Relaxed surfaces of AlCuAs2 (P-421m)

Miller indices refer to the conventional cell with roughly a = 5.3 Å, c = 5.8 Å. A slab's termination, or an adsorbate's site, needn't be the most stable one. Unless it was free, the lattice is the bulk crystal's, which may come from another functional.

A (102) slab (10 Al, 20 As and 10 Cu atoms), relaxed in r2SCAN:
40
Lattice="5.4387 0 0 0 12.1736 0 0 0 25.9863" pbc="T T F"
As 0.906 0.004 6.862
Cu 5.359 8.632 7.816
As 4.57 10.767 7.785
Al 0.257 2.045 7.925
As 1.972 3.772 7.941
Al 2.664 12.114 8.59
As 3.549 2.252 9.089
Cu 2.333 5.663 9.239
As 0.776 7.423 9.555
Cu 0.272 3.717 9.788
Al 5.425 9.855 9.966
As 4.519 5.822 10.294
As 1.895 11.177 10.8
Cu 2.711 1.263 11.137
Al 2.701 7.3 11.201
As 3.564 9.603 11.599
As 0.86 2.642 11.922
Cu 0.015 10.988 12.348
Al 5.436 4.919 12.415
As 4.578 1.073 12.665
As 1.859 6.314 13.321
Al 2.717 2.469 13.571
Cu 2.734 8.573 13.639
As 3.58 4.746 14.064
As 0.845 9.958 14.387
Al 5.42 0.087 14.785
Cu 5.431 6.125 14.849
As 4.614 8.384 15.187
As 1.799 1.566 15.693
Al 2.705 9.707 16.02
Cu 2.991 3.67 16.199
As 3.495 12.138 16.431
Cu 5.053 1.725 16.747
As 0.83 5.136 16.897
Al 5.383 7.447 17.397
As 4.691 3.615 18.045
Al 2.976 5.343 18.061
As 1.851 8.794 18.201
Cu 2.639 10.929 18.17
As 3.625 7.384 19.124
